Relaxed surfaces of Mn3N4 (Pnma)

Miller indices refer to the conventional cell with roughly a = 9.8 Å, b = 5.7 Å, c = 4.7 Å. A slab's termination, or an adsorbate's site, needn't be the most stable one. Unless it was free, the lattice is the bulk crystal's, which may come from another functional.

A (121) slab (48 Mn and 64 N atoms, net moment 2.3 μB), relaxed in RPBE:
112
Lattice="11.0859 0 0 4.0353 10.3178 0 0 0 24.2244" pbc="T T F"
N 4.445 3.759 7.203
N 7.621 0.275 7.635
N 10.651 1.307 7.721
N 4.754 0.933 7.763
Mn 11.726 6.145 8.117
N 7.026 8.178 8.127
N 12.407 7.767 8.189
Mn 4.219 2.525 8.298
Mn 5.725 4.568 8.319
Mn 8.235 9.569 8.272
Mn 9.06 0.9 8.434
N 3.999 8.643 8.439
N 9.64 8.573 8.397
Mn 6.526 1.535 8.593
N 7.568 5.178 8.746
Mn 2.972 6.972 8.663
Mn 8.551 7.032 8.683
Mn 0.763 1.828 8.825
N 13.096 5.29 8.777
Mn 5.443 7.785 8.841
N 10.133 5.911 8.95
N 4.78 6.115 8.878
Mn 11.423 9.19 9.055
N 8.277 2.329 9.2
N 2.618 2.426 9.215
Mn 9.255 4.121 9.246
N 5.52 3.054 9.473
N 11.066 3.316 9.631
N 13.114 10.063 9.851
N 7.604 10.008 10.005
N 6.513 0.409 10.059
N 0.727 0.592 10.239
Mn 1.775 4.018 10.25
Mn 3.775 9.159 10.347
Mn 7.67 5.573 10.538
N 8.346 7.254 10.532
N 2.947 7.367 10.486
N 5.534 8.125 10.632
Mn 2.498 1.224 10.805
N 11.117 8.089 10.788
Mn 8.127 1.133 10.905
Mn 4.565 6.368 10.9
Mn 4.944 0.3 10.974
Mn 11.242 2.148 11.045
Mn 10.075 6.349 10.951
N 3.579 4.581 11.105
N 9.062 4.618 11.157
N 6.135 5.286 11.369
N 11.836 5.441 11.358
Mn 12.473 7.107 11.383
Mn 5.286 3.479 11.483
Mn 7.297 8.685 11.52
N 4.263 1.777 11.712
N 9.674 1.83 11.813
N 1.62 2.706 11.84
N 7.094 2.614 11.899
N 9.048 9.472 12.326
N 14.521 9.381 12.384
N 6.468 10.256 12.411
N 11.878 10.31 12.513
Mn 8.845 3.401 12.704
Mn 10.855 8.607 12.741
Mn 3.668 4.979 12.842
N 4.306 6.645 12.866
N 10.006 6.801 12.855
N 7.079 7.469 13.068
N 12.562 7.506 13.12
Mn 4.899 9.939 13.179
Mn 3.979 0.636 13.32
Mn 7.162 1.468 13.251
Mn 6.067 5.737 13.274
Mn 11.576 5.718 13.324
Mn 9.608 0.545 13.42
N 5.024 3.997 13.436
N 10.607 3.962 13.592
N 2.108 4.72 13.739
N 7.795 4.833 13.692
Mn 8.471 6.513 13.686
Mn 1.28 2.928 13.878
N 11.379 1.177 13.985
Mn 3.28 8.069 13.974
N 5.593 1.36 14.166
N 8.538 2.078 14.219
N 3.027 2.024 14.373
N 5.076 8.77 14.593
N 10.622 9.033 14.752
Mn 6.886 7.966 14.978
N 13.523 9.661 15.01
N 7.864 9.758 15.024
Mn 4.719 2.896 15.169
N 11.361 5.972 15.346
N 6.009 6.176 15.275
Mn 10.698 4.301 15.384
N 3.046 6.797 15.447
Mn 4.292 10.259 15.4
Mn 7.591 5.054 15.541
N 8.573 6.909 15.478
Mn 5.58 0.234 15.632
Mn 2.083 5.115 15.561
Mn 3.046 0.869 15.791
N 12.142 3.443 15.786
N 6.501 3.513 15.828
Mn 10.416 7.519 15.905
Mn 11.922 9.562 15.926
Mn 7.906 2.518 15.953
N 3.735 4.32 16.036
N 9.115 3.909 16.098
Mn 4.416 5.941 16.108
N 1.455 0.461 16.503
N 7.352 0.836 16.461
N 4.486 1.494 16.589
N 11.696 8.328 17.021

A (121) slab with O added as an adsorbate (48 Mn, 64 N and 1 O atoms, net moment 4 μB), relaxed in RPBE with the first 75 atoms held:
113
Lattice="4.0353 10.3178 0 -11.0859 0 0 0 0 24.2244" pbc="T T F"
N -6.641 3.759 5.953
N -3.465 0.275 6.385
N -6.332 0.933 6.513
N -0.435 1.307 6.471
Mn 0.64 6.145 6.867
N 1.321 7.767 6.939
N -4.059 8.178 6.877
Mn -6.867 2.525 7.048
Mn -2.851 9.569 7.022
Mn -5.361 4.568 7.069
N -1.446 8.573 7.147
Mn -2.026 0.9 7.184
N -7.087 8.643 7.189
Mn -4.56 1.535 7.343
Mn -8.113 6.972 7.413
Mn -2.535 7.032 7.433
N -3.518 5.178 7.496
N 2.01 5.29 7.527
Mn -10.323 1.828 7.575
N -6.306 6.115 7.628
Mn -5.643 7.785 7.591
N -0.953 5.911 7.7
Mn 0.337 9.19 7.805
N -2.809 2.329 7.95
N -8.467 2.426 7.965
Mn -1.831 4.121 7.996
N -5.566 3.054 8.223
N -0.02 3.316 8.381
N 2.028 10.063 8.601
N -4.573 0.409 8.809
N -3.482 10.008 8.755
N -10.359 0.592 8.989
Mn -9.311 4.018 9
Mn -7.31 9.159 9.097
N -8.139 7.367 9.236
Mn -3.416 5.573 9.288
N -2.74 7.254 9.282
N -5.551 8.125 9.382
N 0.032 8.089 9.538
Mn -8.588 1.224 9.555
Mn -6.142 0.3 9.724
Mn -2.959 1.133 9.655
Mn -1.011 6.349 9.701
Mn -6.521 6.368 9.65
Mn 0.156 2.148 9.795
N -7.506 4.581 9.855
N -2.024 4.618 9.907
N -4.951 5.286 10.119
N 0.75 5.441 10.108
Mn 1.387 7.107 10.133
Mn -5.8 3.479 10.233
Mn -3.789 8.685 10.27
N -6.823 1.777 10.462
N -1.412 1.83 10.563
N -3.992 2.614 10.649
N -9.466 2.706 10.59
N 3.436 9.381 11.134
N -2.038 9.472 11.076
N -4.618 10.256 11.161
N 0.792 10.31 11.263
Mn -2.241 3.401 11.454
Mn -0.231 8.607 11.491
Mn -7.418 4.979 11.592
N -6.78 6.645 11.616
N -1.08 6.801 11.605
N -4.006 7.469 11.818
N 1.476 7.506 11.87
Mn -6.187 9.939 11.929
Mn -3.924 1.468 12.001
Mn -5.019 5.737 12.024
Mn -7.107 0.636 12.07
Mn 0.49 5.718 12.074
Mn -1.478 0.545 12.17
N -6.062 3.997 12.186
N -0.479 3.962 12.342
N -3.286 4.829 12.447
Mn -2.619 6.511 12.439
N -8.971 4.722 12.48
Mn -9.803 2.93 12.634
N 0.295 1.177 12.736
Mn -7.799 8.078 12.727
N -5.489 1.351 12.911
N -2.545 2.081 12.969
N -8.06 2.024 13.126
N -6.013 8.767 13.34
N -0.469 9.023 13.506
Mn -4.219 7.948 13.736
N 2.434 9.663 13.75
N -3.224 9.757 13.774
Mn -6.348 2.901 13.925
N -5.148 6.132 13.981
Mn -0.37 4.313 14.13
N 0.289 5.976 14.094
N -8.004 6.799 14.145
N -2.541 6.894 14.237
Mn -6.794 10.258 14.151
Mn -8.904 5.149 14.3
Mn -3.497 5.062 14.292
Mn -5.501 0.232 14.382
Mn -8.029 0.87 14.539
N 1.064 3.459 14.529
N -4.579 3.51 14.568
Mn -3.171 2.526 14.703
Mn -0.677 7.508 14.667
Mn 0.835 9.559 14.669
N -1.963 3.918 14.834
N -7.31 4.319 14.755
Mn -6.674 5.975 14.986
N -9.62 0.485 15.236
N -3.729 0.839 15.196
N -6.592 1.487 15.341
N 0.608 8.33 15.765
O -6.375 6.432 16.481

A (121) slab with CO added as an adsorbate (1 C, 48 Mn, 64 N and 1 O atoms, net moment 5.5 μB), relaxed in RPBE with the first 75 atoms held:
114
Lattice="4.0353 10.3178 0 -11.0859 0 0 0 0 24.2244" pbc="T T F"
N -6.641 3.759 5.953
N -3.465 0.275 6.385
N -6.332 0.933 6.513
N -0.435 1.307 6.471
Mn 0.64 6.145 6.867
N 1.321 7.767 6.939
N -4.059 8.178 6.877
Mn -6.867 2.525 7.048
Mn -2.851 9.569 7.022
Mn -5.361 4.568 7.069
N -1.446 8.573 7.147
Mn -2.026 0.9 7.184
N -7.087 8.643 7.189
Mn -4.56 1.535 7.343
Mn -8.113 6.972 7.413
Mn -2.535 7.032 7.433
N -3.518 5.178 7.496
N 2.01 5.29 7.527
Mn -10.323 1.828 7.575
N -6.306 6.115 7.628
Mn -5.643 7.785 7.591
N -0.953 5.911 7.7
Mn 0.337 9.19 7.805
N -2.809 2.329 7.95
N -8.467 2.426 7.965
Mn -1.831 4.121 7.996
N -5.566 3.054 8.223
N -0.02 3.316 8.381
N 2.028 10.063 8.601
N -4.573 0.409 8.809
N -3.482 10.008 8.755
N -10.359 0.592 8.989
Mn -9.311 4.018 9
Mn -7.31 9.159 9.097
N -8.139 7.367 9.236
Mn -3.416 5.573 9.288
N -2.74 7.254 9.282
N -5.551 8.125 9.382
N 0.032 8.089 9.538
Mn -8.588 1.224 9.555
Mn -6.142 0.3 9.724
Mn -2.959 1.133 9.655
Mn -1.011 6.349 9.701
Mn -6.521 6.368 9.65
Mn 0.156 2.148 9.795
N -7.506 4.581 9.855
N -2.024 4.618 9.907
N -4.951 5.286 10.119
N 0.75 5.441 10.108
Mn 1.387 7.107 10.133
Mn -5.8 3.479 10.233
Mn -3.789 8.685 10.27
N -6.823 1.777 10.462
N -1.412 1.83 10.563
N -3.992 2.614 10.649
N -9.466 2.706 10.59
N 3.436 9.381 11.134
N -2.038 9.472 11.076
N -4.618 10.256 11.161
N 0.792 10.31 11.263
Mn -2.241 3.401 11.454
Mn -0.231 8.607 11.491
Mn -7.418 4.979 11.592
N -6.78 6.645 11.616
N -1.08 6.801 11.605
N -4.006 7.469 11.818
N 1.476 7.506 11.87
Mn -6.187 9.939 11.929
Mn -3.924 1.468 12.001
Mn -5.019 5.737 12.024
Mn -7.107 0.636 12.07
Mn 0.49 5.718 12.074
Mn -1.478 0.545 12.17
N -6.062 3.997 12.186
N -0.479 3.962 12.342
N -3.291 4.828 12.444
Mn -2.616 6.509 12.438
N -8.986 4.71 12.476
Mn -9.803 2.919 12.628
N 0.291 1.178 12.737
Mn -7.802 8.102 12.731
N -5.499 1.368 12.92
N -2.546 2.077 12.968
N -8.059 2.023 13.126
N -6.01 8.773 13.341
N -0.466 9.038 13.504
Mn -4.197 7.95 13.734
N 2.437 9.659 13.758
N -3.217 9.765 13.786
Mn -6.343 2.878 13.933
N -5.1 6.181 14.033
Mn -0.393 4.298 14.137
N 0.299 5.966 14.109
N -7.967 6.808 14.131
Mn -6.795 10.257 14.146
N -2.519 6.903 14.231
Mn -3.496 5.05 14.287
Mn -9.031 5.09 14.285
Mn -5.507 0.236 14.383
Mn -8.037 0.878 14.546
N 1.088 3.452 14.533
N -4.587 3.507 14.567
Mn -3.176 2.511 14.703
N -7.301 4.342 14.742
Mn -0.67 7.513 14.655
Mn 0.836 9.56 14.681
N -1.985 3.922 14.858
Mn -6.689 5.948 14.865
N -9.636 0.473 15.244
N -3.727 0.829 15.225
N -6.598 1.5 15.348
N 0.619 8.318 15.765
C -6.45 6.509 16.615
O -6.411 6.821 17.729
